Relaxed surfaces of GeFe3Co4 (Im-3m)

Miller indices refer to the conventional cell with roughly a = 5.7 Å. A slab's termination, or an adsorbate's site, needn't be the most stable one. Unless it was free, the lattice is the bulk crystal's, which may come from another functional.

A (110) slab with H added as an adsorbate (8 Co, 6 Fe, 2 Ge and 1 H atoms, net moment 28.2 μB), relaxed in RPBE with the first 8 atoms held:
17
Lattice="5.0014 0 0 -1.6671 4.7154 0 0 0 20.2654" pbc="T T F"
Ge 0 0 5.69
Fe 1.667 2.358 5.848
Co 2.501 0 5.951
Co -0.834 2.358 5.951
Co 0.834 1.179 7.862
Fe 3.334 1.179 7.862
Fe 0 3.537 7.862
Co 2.501 3.537 7.862
Fe 0 0 9.914
Co 2.501 0 9.924
Co -0.834 2.357 9.924
Ge 1.667 2.358 9.852
Co 0.833 1.178 11.815
Co 2.501 3.537 11.816
Fe 3.344 1.171 12.015
Fe -0.011 3.543 12.015
H 1.666 2.357 12.78

A (110) slab with H added as an adsorbate (8 Co, 6 Fe, 2 Ge and 1 H atoms, net moment 28.1 μB), relaxed in RPBE with the first 8 atoms held:
17
Lattice="5.0014 0 0 -1.6671 4.7154 0 0 0 20.2654" pbc="T T F"
Ge 0 0 5.69
Fe 1.667 2.358 5.848
Co 2.501 0 5.951
Co -0.834 2.358 5.951
Co 0.834 1.179 7.862
Fe 3.334 1.179 7.862
Fe 0 3.537 7.862
Co 2.501 3.537 7.862
Ge 1.662 2.362 9.847
Co 2.497 0.002 9.922
Fe 4.992 0.006 9.927
Co 4.165 2.361 9.922
Co 0.835 1.211 11.82
Co 2.47 3.525 11.82
Fe 3.357 1.163 12.007
Fe -0.042 3.566 11.993
H 1.943 2.162 12.79

A (110) slab with H added as an adsorbate (8 Co, 6 Fe, 2 Ge and 1 H atoms, net moment 28.5 μB), relaxed in RPBE with the first 8 atoms held:
17
Lattice="5.0014 0 0 -1.6671 4.7154 0 0 0 20.2654" pbc="T T F"
Ge 0 0 5.69
Fe 1.667 2.358 5.848
Co 2.501 0 5.951
Co -0.834 2.358 5.951
Co 0.834 1.179 7.862
Fe 3.334 1.179 7.862
Fe 0 3.537 7.862
Co 2.501 3.537 7.862
Co -0.826 2.349 9.944
Ge 1.666 2.358 9.876
Co 0.833 4.713 9.901
Fe 3.329 4.712 9.906
Co 0.818 1.19 11.827
Co 2.505 3.552 11.808
Fe 3.344 1.177 11.997
Fe -0.021 3.548 12.006
H 1.899 0.455 12.91

A (110) slab with N added as an adsorbate (8 Co, 6 Fe, 2 Ge and 1 N atoms, net moment 27.3 μB), relaxed in RPBE with the first 8 atoms held:
17
Lattice="5.0014 0 0 -1.6671 4.7154 0 0 0 20.2654" pbc="T T F"
Ge 0 0 5.69
Fe 1.667 2.358 5.848
Co 2.501 0 5.951
Co -0.834 2.358 5.951
Co 0.834 1.179 7.862
Fe 3.334 1.179 7.862
Fe 0 3.537 7.862
Co 2.501 3.537 7.862
Fe 0.011 0.007 9.906
Ge 1.647 2.334 9.895
Co 4.167 2.353 9.909
Co 0.85 4.705 9.893
Co 2.561 3.518 11.784
Co 0.757 1.228 11.861
Fe 3.308 1.192 12.025
Fe -0.024 3.562 12.014
N 1.968 0.374 12.928

A (110) slab with N added as an adsorbate (8 Co, 6 Fe, 2 Ge and 1 N atoms, net moment 27.6 μB), relaxed in RPBE with the first 8 atoms held:
17
Lattice="5.0014 0 0 -1.6671 4.7154 0 0 0 20.2654" pbc="T T F"
Ge 0 0 5.69
Fe 1.667 2.358 5.848
Co 2.501 0 5.951
Co -0.834 2.358 5.951
Co 0.834 1.179 7.862
Fe 3.334 1.179 7.862
Fe 0 3.537 7.862
Co 2.501 3.537 7.862
Ge 1.665 2.359 9.808
Co 2.494 0.002 9.948
Fe 4.997 0.003 9.91
Co 4.164 2.363 9.948
Co 0.935 1.35 11.814
Co 2.373 3.384 11.814
Fe 3.445 1.1 12.023
Fe -0.133 3.63 12.027
N 4.989 0.008 12.559

A (110) slab with N added as an adsorbate (8 Co, 6 Fe, 2 Ge and 1 N atoms, net moment 27.8 μB), relaxed in RPBE with the first 8 atoms held:
17
Lattice="5.0014 0 0 -1.6671 4.7154 0 0 0 20.2654" pbc="T T F"
Ge 0 0 5.69
Fe 1.667 2.358 5.848
Co 2.501 0 5.951
Co -0.834 2.358 5.951
Co 0.834 1.179 7.862
Fe 3.334 1.179 7.862
Fe 0 3.537 7.862
Co 2.501 3.537 7.862
Fe 0 0 9.935
Co 2.501 0 9.875
Co -0.834 2.358 9.882
Ge 1.667 2.358 9.915
Co 0.97 1.076 11.893
Co 2.365 3.64 11.893
Fe 3.477 1.367 11.983
Fe -0.142 3.348 11.983
N 2.501 0 12.629

A (110) slab (8 Co, 6 Fe and 2 Ge atoms, net moment 28.6 μB), relaxed in RPBE with the first 8 atoms held:
16
Lattice="5.0014 0 0 -1.6671 4.7154 0 0 0 20.2654" pbc="T T F"
Ge 0 0 5.69
Fe 1.667 2.358 5.848
Co 2.501 0 5.951
Co -0.834 2.358 5.951
Co 0.834 1.179 7.862
Fe 3.334 1.179 7.862
Fe 0 3.537 7.862
Co 2.501 3.537 7.862
Co 2.497 0.002 9.915
Fe 4.998 0.002 9.911
Ge 1.664 2.36 9.884
Co 4.164 2.36 9.915
Co 0.813 1.161 11.821
Co 2.511 3.562 11.821
Fe 3.328 1.184 11.976
Fe -0.004 3.539 11.977
